Relaxed surfaces of La2Ba9Ti12O36 (Cm)

Miller indices refer to the conventional cell with roughly a = 19.5 Å, b = 11.3 Å, c = 6.9 Å, beta = 90.2°. A slab's termination, or an adsorbate's site, needn't be the most stable one. Unless it was free, the lattice is the bulk crystal's, which may come from another functional.

A (110) slab (18 Ba, 4 La, 72 O and 24 Ti atoms), relaxed in r2SCAN with the first 63 atoms held:
118
Lattice="6.9291 0 0 -0.0163 11.2583 0 0 0 35.3885" pbc="T T F"
O 4.548 1.368 12.773
O 4.525 9.848 12.843
O 4.528 4.263 12.873
O 4.5 7.094 12.945
O 6.871 2.838 13.64
Ti 3.505 5.627 13.665
Ba 6.916 5.621 13.656
O 6.77 8.429 13.701
Ti 3.586 11.25 13.652
O 2.325 1.434 14.485
O 2.222 4.2 14.481
O 2.188 7.06 14.488
O 2.364 9.767 14.498
Ti 1.251 2.718 15.225
Ti 1.246 8.508 15.238
La 4.73 8.487 15.247
Ba 4.646 2.801 15.273
O 4.481 5.715 15.285
O 4.532 11.177 15.284
O 6.871 1.405 16.122
O 6.79 4.279 16.126
O 6.71 7.081 16.099
O 6.798 9.808 16.098
Ti 5.897 0.001 16.812
O 2.222 2.815 16.881
Ba 2.243 5.622 16.901
Ti 5.794 5.631 16.906
O 2.219 8.432 16.866
Ba 2.3 11.254 16.888
O 4.522 9.761 17.648
O 4.528 1.455 17.74
O 4.476 7.036 17.718
O 4.481 4.269 17.791
Ti 3.505 2.822 18.524
Ba 6.916 2.811 18.524
Ba -0.008 8.448 18.532
Ti 3.516 8.417 18.514
O 6.827 11.245 18.494
O 6.71 5.656 18.566
O 2.219 1.395 19.364
O 2.188 4.252 19.354
O 2.219 6.997 19.352
O 2.23 9.877 19.357
O 4.522 8.339 20.112
Ti 1.203 11.244 20.146
O 4.5 2.933 20.155
Ti 1.246 5.626 20.232
La 4.73 5.623 20.209
Ba 4.616 11.254 20.152
O 6.77 4.255 20.933
O 6.798 7.02 20.928
O 6.808 1.46 20.997
O 6.827 9.814 20.973
O 2.364 5.615 21.693
O 2.219 0.014 21.758
Ba 2.276 2.83 21.788
Ti 5.849 2.878 21.815
Ba 2.3 8.428 21.785
Ti 5.881 8.364 21.827
O 4.532 7.001 22.521
O 4.525 4.222 22.591
O 4.511 9.896 22.622
O 4.5 1.468 22.693
O 4.277 2.909 7.607
O 4.27 8.328 7.63
Ba 6.684 2.795 8.575
Ba 6.677 8.446 8.581
O 6.775 5.636 8.947
Ti 3.28 2.779 8.995
Ti 3.265 8.467 9.011
O 6.554 11.248 9.075
O 2.106 1.37 9.28
O 2.083 9.873 9.276
O 2.223 4.224 9.507
O 2.211 7.029 9.517
Ti 1.042 5.612 10.246
Ti 1.125 11.252 10.214
O 4.545 2.631 10.33
O 4.52 8.625 10.362
Ba 4.535 5.623 10.462
La 4.814 11.252 10.712
O 6.869 1.443 11.209
O 6.823 4.172 11.202
O 6.794 7.079 11.232
O 6.837 9.814 11.23
O 2.433 11.238 11.72
O 2.261 5.644 12.022
Ba 2.261 2.783 12.082
Ti 5.917 2.761 12.09
Ba 2.224 8.47 12.087
Ti 5.874 8.476 12.088
O 6.85 8.497 23.349
Ba 0.024 0.006 23.365
O 6.739 2.778 23.435
Ti 3.409 5.669 23.404
Ti 3.401 11.223 23.402
O 2.296 1.416 24.225
O 2.397 4.176 24.211
O 2.412 7.037 24.26
O 2.309 9.909 24.251
La 4.587 2.872 24.714
O 4.601 5.474 25.018
Ba 4.708 8.407 24.998
O 4.603 0.136 25.082
Ti 1.345 2.856 25.229
Ti 1.296 8.41 25.241
O 0.034 9.85 25.924
O 0.09 1.469 26.002
O 0.106 7.089 25.957
O 0.146 4.132 26.061
Ti 5.999 5.6 26.244
Ti 5.927 0.041 26.401
O 2.67 2.818 26.435
O 2.461 8.471 26.547
Ba 2.519 0.016 26.866
Ba 2.571 5.631 26.871
O 5.022 5.708 27.66
O 4.924 11.222 27.805

A (22-1) slab (27 Ba, 6 La, 108 O and 36 Ti atoms), relaxed in r2SCAN with the first 69 atoms held:
177
Lattice="11.2583 0 0 5.6524 16.95 0 0 0 27.6829" pbc="T T F"
Ba 5.634 -0.001 11.777
Ba 2.821 2.807 11.762
Ba 8.443 2.813 11.776
Ba 5.64 5.65 11.76
Ba 2.838 8.488 11.782
La 8.411 8.578 11.813
Ba 11.28 11.279 11.766
Ba 8.448 14.084 11.763
Ba 14.108 14.111 11.779
La 11.265 0.052 11.885
O 1.377 1.304 13.649
O 9.82 9.706 13.647
O 4.173 1.294 13.721
O 7.077 1.333 13.719
O 9.87 1.332 13.663
O 1.383 4.131 13.707
O 4.24 4.148 13.731
O 7.017 4.17 13.739
O 9.897 4.162 13.726
O 9.861 6.948 13.687
O 12.628 6.906 13.748
O 4.184 6.97 13.73
O 7.136 7.028 13.659
O 7.093 9.782 13.699
O 12.622 9.753 13.713
O 9.844 12.601 13.714
O 12.704 12.63 13.725
O 12.644 15.441 13.736
O 7.059 15.463 13.714
O 15.539 15.512 13.663
Ti 2.753 0.041 13.84
Ti 5.648 2.879 13.795
Ti 2.815 5.684 13.785
Ti 8.479 5.706 13.788
Ti 11.268 8.49 13.78
Ti 5.64 8.623 13.757
O 4.237 9.818 13.754
Ti 8.395 11.401 13.787
Ti 14.185 11.406 13.774
O 7.137 12.743 13.826
O 15.47 12.709 13.785
Ti 5.656 14.231 13.837
Ti 11.279 14.151 13.797
O 9.813 15.38 13.781
Ti 8.525 0.066 13.873
Ti 11.267 2.857 13.885
Ba 2.805 2.802 15.748
O 5.622 2.769 15.688
O 11.28 2.932 15.723
O 2.706 5.56 15.691
O 8.558 5.61 15.673
O 11.244 8.285 15.664
O 5.656 8.429 15.677
Ba 2.831 8.475 15.747
O 14.089 11.248 15.688
Ba 5.65 11.318 15.745
O 8.472 11.261 15.679
Ba 11.282 11.257 15.718
O 11.192 14.018 15.683
O 5.73 14.066 15.716
O 8.482 16.805 15.707
O 14.073 16.915 15.71
Ba 8.466 2.83 15.764
Ba 5.644 5.667 15.762
Ba 8.453 8.481 15.761
La 8.421 14.246 15.798
Ba 14.107 14.156 15.767
Ba 11.29 16.947 15.751
La 11.275 5.72 15.87
La 5.603 11.279 7.685
O 5.695 9.192 8.512
O 14.8 11.144 8.528
O 7.684 11.316 8.539
O 5.542 13.289 8.661
O 7.201 15.641 9.572
O 15.468 15.739 9.642
O 1.478 4.2 9.741
O 4.199 6.917 9.722
Ti 5.688 7.967 9.741
O 12.479 9.765 9.726
O 12.617 12.804 9.681
Ti 5.665 14.67 9.72
O 4.236 1.372 9.785
O 7.086 1.397 9.764
O 4.287 4.153 9.757
O 7.075 4.211 9.77
O 9.894 4.171 9.764
O 9.898 6.943 9.779
O 7.24 7.002 9.761
O 12.69 6.985 9.796
O 9.753 9.615 9.846
Ti 8.892 11.241 9.777
Ti 13.569 11.252 9.751
O 9.95 12.728 9.772
O 9.919 15.522 9.802
O 12.704 15.556 9.835
Ti 8.333 0.039 9.925
Ti 2.856 0.087 9.913
O 1.408 1.359 9.865
O 9.927 1.404 9.86
Ti 11.217 2.696 9.92
Ti 5.606 2.877 9.9
Ti 2.719 5.54 9.897
Ti 8.513 5.486 9.905
Ti 11.231 8.228 9.92
Ti 11.262 14.254 9.92
O 5.784 8.456 11.604
O 8.392 11.135 11.618
O 14.051 11.251 11.602
O 5.683 14.381 11.592
O 11.274 2.712 11.735
O 5.64 2.796 11.725
Ba 11.268 5.534 11.745
O 2.817 5.576 11.727
O 8.481 5.59 11.724
O 11.204 8.324 11.742
O 11.272 14.105 11.745
O 8.381 16.867 11.735
O 14.175 16.92 11.739
O 1.489 1.432 17.747
O 4.182 1.402 17.748
O 4.18 4.146 17.698
O 1.439 4.158 17.698
O 9.868 4.212 17.728
O 9.857 7.028 17.688
O 12.658 6.996 17.677
O 9.824 9.825 17.73
O 12.732 9.798 17.723
O 7.083 12.744 17.679
O 12.718 12.713 17.742
O 9.773 12.767 17.667
O 9.828 15.481 17.678
O 12.664 15.507 17.734
O 7.005 1.416 17.805
O 9.807 1.434 17.828
Ti 5.674 2.825 17.821
Ti 11.242 2.859 17.843
O 7.017 4.186 17.787
O 4.19 6.995 17.789
O 7.06 7.022 17.758
O 4.254 9.825 17.762
O 7.026 9.846 17.771
O 4.27 12.713 17.754
Ti 5.644 14.083 17.833
O 7.133 15.467 17.77
O 15.47 15.504 17.833
Ti 8.397 16.934 17.793
Ti 14.192 16.926 17.838
Ti 2.766 5.685 17.87
Ti 8.525 5.709 17.928
Ti 5.661 8.518 17.87
Ti 11.265 8.489 17.93
Ti 8.572 11.298 17.867
Ti 13.978 11.264 17.876
Ti 11.289 14.088 17.863
La 2.799 2.867 19.332
Ba 5.615 0.015 19.627
Ba 5.645 11.287 19.638
Ba 5.685 16.918 19.609
O 2.816 0.087 19.681
O 11.44 2.665 19.654
O 5.423 2.821 19.7
Ba 8.535 2.876 19.693
O 2.927 5.395 19.665
O 8.342 5.633 19.708
Ba 5.619 5.654 19.662
O 5.639 8.437 19.723
O 11.277 8.434 19.667
Ba 13.962 8.494 19.732
O 8.34 11.304 19.656
O 14.213 11.253 19.665
Ba 8.528 14.046 19.696
Ba 14.023 14.046 19.69
O 5.691 14.088 19.696
O 11.244 14.248 19.66
O 14.075 16.937 19.702
Ba 8.587 8.503 19.752
